Relaxed surfaces of CoIn3 (P42/mnm)

Miller indices refer to the conventional cell with roughly a = 6.8 Å, c = 7.0 Å. A slab's termination, or an adsorbate's site, needn't be the most stable one. Unless it was free, the lattice is the bulk crystal's, which may come from another functional.

A (001) slab (16 Co and 48 In atoms), relaxed in RPBE with the first 36 atoms held:
64
Lattice="6.9634 0 0 0 13.9268 0 0 0 28.8119" pbc="T T F"
In 2.407 2.407 10.788
In 4.556 4.556 10.788
In 2.407 9.371 10.788
In 4.556 11.519 10.788
In 5.889 1.074 10.893
In 1.074 5.889 10.893
In 5.889 8.038 10.893
In 1.074 12.852 10.893
In 3.482 0 12.65
Co 1.063 1.063 12.65
In 0 3.482 12.65
Co 5.901 5.901 12.65
In 3.482 6.963 12.65
Co 1.063 8.026 12.65
In 0 10.445 12.65
Co 5.901 12.864 12.65
In 5.889 1.074 14.406
In 1.074 5.889 14.406
In 5.889 8.038 14.406
In 1.074 12.852 14.406
In 2.407 2.407 14.511
In 4.556 4.556 14.511
In 2.407 9.371 14.511
In 4.556 11.519 14.511
In 3.482 0 16.268
Co 4.544 2.419 16.268
In 0 3.482 16.268
Co 2.419 4.544 16.268
In 3.482 6.963 16.268
Co 4.544 9.382 16.268
In 0 10.445 16.268
Co 2.419 11.508 16.268
In 2.407 2.407 18.024
In 4.556 4.556 18.024
In 2.407 9.371 18.024
In 4.556 11.519 18.024
In 2.442 2.322 7.336
In 4.638 4.519 7.343
In 2.442 9.285 7.336
In 4.638 11.483 7.343
In 0.634 6.325 7.609
In 0.634 13.289 7.609
In 0.011 3.274 8.792
In 3.686 6.955 8.792
In 0.011 10.237 8.792
In 3.686 13.918 8.792
Co 2.397 4.567 9.061
Co 2.397 11.531 9.061
Co 4.499 2.465 9.194
Co 4.499 9.428 9.194
In 5.831 1.132 18.201
In 1.13 5.833 18.199
In 5.831 8.096 18.201
In 1.13 12.796 18.199
Co 1.056 1.057 19.676
Co 5.906 5.907 19.677
Co 1.056 8.02 19.676
Co 5.906 12.871 19.677
In 3.481 0 20.169
In 0 3.482 20.169
In 3.481 6.964 20.169
In 0 10.445 20.169
In 0.002 -0.001 21.726
In 0.002 6.962 21.726

A (001) slab (16 Co and 48 In atoms), relaxed in RPBE with the first 34 atoms held:
64
Lattice="6.9634 0 0 0 13.9268 0 0 0 28.8119" pbc="T T F"
In 2.442 2.322 6.086
In 4.638 4.519 6.093
In 2.442 9.285 6.086
In 4.638 11.483 6.093
In 0.634 6.325 6.359
In 0.634 13.289 6.359
In 0.011 3.274 7.542
In 3.686 6.955 7.542
In 0.011 10.237 7.542
In 3.686 13.918 7.542
Co 2.397 4.567 7.811
Co 2.397 11.531 7.811
Co 4.499 2.465 7.944
Co 4.499 9.428 7.944
In 2.407 2.407 9.538
In 4.556 4.556 9.538
In 2.407 9.371 9.538
In 4.556 11.519 9.538
In 5.889 1.074 9.643
In 1.074 5.889 9.643
In 5.889 8.038 9.643
In 1.074 12.852 9.643
In 3.482 0 11.4
Co 1.063 1.063 11.4
In 0 3.482 11.4
Co 5.901 5.901 11.4
In 3.482 6.963 11.4
Co 1.063 8.026 11.4
In 0 10.445 11.4
Co 5.901 12.864 11.4
In 5.889 1.074 13.156
In 1.074 5.889 13.156
In 5.889 8.038 13.156
In 1.074 12.852 13.156
In 2.392 2.392 13.293
In 4.571 4.571 13.293
In 2.392 9.356 13.293
In 4.571 11.534 13.293
Co 4.541 2.423 15
Co 2.422 4.542 15
Co 4.541 9.386 15
Co 2.422 11.505 15
In 3.481 0 15.112
In 0 3.48 15.112
In 3.481 6.964 15.112
In 0 10.444 15.112
In 2.425 2.425 16.794
In 4.54 4.539 16.792
In 2.425 9.388 16.794
In 4.54 11.503 16.792
In 5.832 1.131 16.961
In 1.128 5.835 16.958
In 5.832 8.094 16.961
In 1.128 12.798 16.958
Co 1.063 1.063 18.427
Co 5.9 5.901 18.427
Co 1.063 8.027 18.427
Co 5.9 12.864 18.427
In 3.481 -0.001 18.932
In 6.962 3.483 18.932
In 3.481 6.963 18.932
In 6.962 10.446 18.932
In 0.001 0 20.474
In 0.001 6.963 20.474

A (001) slab (16 Co and 48 In atoms), relaxed in RPBE with the first 34 atoms held:
64
Lattice="6.9634 0 0 0 13.9268 0 0 0 28.8119" pbc="T T F"
In 0.002 -0.001 5.836
In 0.002 6.962 5.836
In 3.481 0 7.393
In 0 3.482 7.393
In 3.481 6.964 7.393
In 0 10.445 7.393
Co 1.056 1.057 7.886
Co 5.906 5.907 7.885
Co 1.056 8.02 7.886
Co 5.906 12.871 7.885
In 5.831 1.132 9.361
In 1.13 5.833 9.363
In 5.831 8.096 9.361
In 1.13 12.796 9.363
In 2.407 2.407 9.538
In 4.556 4.556 9.538
In 2.407 9.371 9.538
In 4.556 11.519 9.538
In 3.482 0 11.294
Co 4.544 2.419 11.294
In 0 3.482 11.294
Co 2.419 4.544 11.294
In 3.482 6.963 11.294
Co 4.544 9.382 11.294
In 0 10.445 11.294
Co 2.419 11.508 11.294
In 2.407 2.407 13.05
In 4.556 4.556 13.05
In 2.407 9.371 13.05
In 4.556 11.519 13.05
In 5.889 1.074 13.156
In 1.074 5.889 13.156
In 5.889 8.038 13.156
In 1.074 12.852 13.156
Co 1.06 1.06 14.884
Co 5.904 5.903 14.884
Co 1.06 8.023 14.884
Co 5.904 12.867 14.884
In 3.492 0.014 14.969
In 6.95 3.471 14.969
In 3.492 6.977 14.969
In 6.95 10.434 14.969
In 1.11 5.853 16.639
In 1.11 12.817 16.639
In 5.913 1.051 16.702
In 5.913 8.014 16.702
In 2.352 2.359 16.847
In 4.604 4.611 16.847
In 2.352 9.323 16.847
In 4.604 11.574 16.847
Co 4.498 2.465 18.372
Co 4.498 9.429 18.372
Co 2.4 4.564 18.514
Co 2.4 11.527 18.514
In 0.003 3.276 18.829
In 3.685 6.962 18.829
In 0.003 10.24 18.829
In 3.685 13.925 18.829
In 0.588 6.374 19.902
In 0.588 13.338 19.902
In 2.448 2.337 20.273
In 4.627 4.516 20.271
In 2.448 9.3 20.273
In 4.627 11.48 20.271

A (001) slab with CH3 added as an adsorbate (1 C, 16 Co, 3 H and 48 In atoms), relaxed in RPBE with the first 34 atoms held:
68
Lattice="6.9634 0 0 0 13.9268 0 0 0 28.8119" pbc="T T F"
In 2.442 2.322 6.086
In 4.638 4.519 6.093
In 2.442 9.285 6.086
In 4.638 11.483 6.093
In 0.634 6.325 6.359
In 0.634 13.289 6.359
In 0.011 3.274 7.542
In 3.686 6.955 7.542
In 0.011 10.237 7.542
In 3.686 13.918 7.542
Co 2.397 4.567 7.811
Co 2.397 11.531 7.811
Co 4.499 2.465 7.944
Co 4.499 9.428 7.944
In 2.407 2.407 9.538
In 4.556 4.556 9.538
In 2.407 9.371 9.538
In 4.556 11.519 9.538
In 5.889 1.074 9.643
In 1.074 5.889 9.643
In 5.889 8.038 9.643
In 1.074 12.852 9.643
In 3.482 0 11.4
Co 1.063 1.063 11.4
In 0 3.482 11.4
Co 5.901 5.901 11.4
In 3.482 6.963 11.4
Co 1.063 8.026 11.4
In 0 10.445 11.4
Co 5.901 12.864 11.4
In 5.889 1.074 13.156
In 1.074 5.889 13.156
In 5.889 8.038 13.156
In 1.074 12.852 13.156
In 2.404 2.383 13.295
In 4.591 4.568 13.298
In 2.373 9.358 13.298
In 4.56 11.544 13.295
Co 4.551 2.425 15.014
Co 2.448 4.529 14.978
Co 4.514 9.399 14.978
Co 2.411 11.503 15.012
In 3.482 0 15.137
In 0.024 3.446 15.115
In 3.483 6.964 15.084
In 6.94 10.478 15.115
In 2.455 2.455 16.826
In 4.586 4.587 16.791
In 2.379 9.339 16.792
In 4.508 11.472 16.825
In 1.139 5.829 16.896
In 5.821 8.101 16.901
In 5.833 1.134 16.986
In 1.126 12.795 16.982
Co 1.064 1.086 18.437
Co 5.957 5.974 18.432
Co 1.006 7.953 18.431
Co 5.897 12.841 18.437
In 3.48 -0.001 18.95
In 6.935 3.525 18.969
In 3.481 6.963 18.982
In 0.027 10.402 18.969
In 0.001 13.925 20.474
In 0.013 6.952 20.567
C 0.033 6.936 22.775
H 0.272 5.925 23.13
H 6.006 7.222 23.154
H 0.784 7.642 23.151

A (001) slab with CH3 added as an adsorbate (1 C, 16 Co, 3 H and 48 In atoms), relaxed in RPBE with the first 34 atoms held:
68
Lattice="6.9634 0 0 0 13.9268 0 0 0 28.8119" pbc="T T F"
In 0.002 -0.001 5.836
In 0.002 6.962 5.836
In 3.481 0 7.393
In 0 3.482 7.393
In 3.481 6.964 7.393
In 0 10.445 7.393
Co 1.056 1.057 7.886
Co 5.906 5.907 7.885
Co 1.056 8.02 7.886
Co 5.906 12.871 7.885
In 5.831 1.132 9.361
In 1.13 5.833 9.363
In 5.831 8.096 9.361
In 1.13 12.796 9.363
In 2.407 2.407 9.538
In 4.556 4.556 9.538
In 2.407 9.371 9.538
In 4.556 11.519 9.538
In 3.482 0 11.294
Co 4.544 2.419 11.294
In 0 3.482 11.294
Co 2.419 4.544 11.294
In 3.482 6.963 11.294
Co 4.544 9.382 11.294
In 0 10.445 11.294
Co 2.419 11.508 11.294
In 2.407 2.407 13.05
In 4.556 4.556 13.05
In 2.407 9.371 13.05
In 4.556 11.519 13.05
In 5.889 1.074 13.156
In 1.074 5.889 13.156
In 5.889 8.038 13.156
In 1.074 12.852 13.156
Co 1.066 1.046 14.847
Co 5.897 5.916 14.872
In 3.48 6.961 14.915
Co 1.07 8.033 14.882
Co 5.894 12.862 14.909
In 3.475 13.883 14.918
In 6.963 3.489 15.054
In 6.953 10.455 15.072
In 5.856 1.093 16.621
In 1.13 5.887 16.645
In 5.843 8.038 16.652
In 1.136 12.867 16.705
In 2.462 2.237 16.753
In 4.515 4.749 16.835
In 2.477 9.246 16.782
In 4.546 11.752 16.954
Co 4.582 2.621 18.404
Co 2.314 4.285 18.4
Co 4.619 9.574 18.432
Co 2.38 11.266 18.519
In 6.931 3.417 18.856
In 6.954 10.435 18.872
In 5.372 0.45 19.624
In 1.366 6.266 19.773
In 5.482 7.513 19.755
In 1.346 13.261 19.815
In 2.552 2.001 19.895
In 2.577 8.923 19.912
In 4.291 4.8 20.031
In 4.219 11.59 20.351
C 4.715 11.478 22.518
H 5.795 11.332 22.64
H 4.179 10.629 22.963
H 4.411 12.407 23.014

A (001) slab with CH3 added as an adsorbate (1 C, 16 Co, 3 H and 48 In atoms), relaxed in RPBE with the first 34 atoms held:
68
Lattice="6.9634 0 0 0 13.9268 0 0 0 28.8119" pbc="T T F"
In 0.002 -0.001 5.836
In 0.002 6.962 5.836
In 3.481 0 7.393
In 0 3.482 7.393
In 3.481 6.964 7.393
In 0 10.445 7.393
Co 1.056 1.057 7.886
Co 5.906 5.907 7.885
Co 1.056 8.02 7.886
Co 5.906 12.871 7.885
In 5.831 1.132 9.361
In 1.13 5.833 9.363
In 5.831 8.096 9.361
In 1.13 12.796 9.363
In 2.407 2.407 9.538
In 4.556 4.556 9.538
In 2.407 9.371 9.538
In 4.556 11.519 9.538
In 3.482 0 11.294
Co 4.544 2.419 11.294
In 0 3.482 11.294
Co 2.419 4.544 11.294
In 3.482 6.963 11.294
Co 4.544 9.382 11.294
In 0 10.445 11.294
Co 2.419 11.508 11.294
In 2.407 2.407 13.05
In 4.556 4.556 13.05
In 2.407 9.371 13.05
In 4.556 11.519 13.05
In 5.889 1.074 13.156
In 1.074 5.889 13.156
In 5.889 8.038 13.156
In 1.074 12.852 13.156
Co 1.057 1.064 14.887
In 0.019 3.48 14.911
Co 5.906 5.89 14.861
Co 1.053 8.036 14.895
In 0.029 10.456 14.921
Co 5.905 12.865 14.867
In 3.472 0.009 15.062
In 3.472 6.967 15.063
In 5.871 8.077 16.615
In 5.883 1.119 16.655
In 1.072 5.832 16.656
In 4.682 11.46 16.749
In 1.061 12.791 16.696
In 4.718 4.49 16.775
In 2.204 2.445 16.869
In 2.184 9.382 16.92
Co 2.678 4.657 18.421
Co 4.361 9.342 18.385
Co 4.33 2.352 18.452
Co 2.662 11.544 18.495
In 3.464 0.014 18.868
In 3.575 6.996 18.861
In 6.525 8.6 19.626
In 6.407 1.443 19.745
In 0.683 5.668 19.774
In 0.689 12.524 19.825
In 4.988 4.382 19.923
In 4.988 11.387 19.87
In 2.129 2.706 20.06
In 2.373 9.678 20.325
C 2.503 9.214 22.499
H 2.609 8.131 22.638
H 3.378 9.724 22.923
H 1.593 9.56 23.005
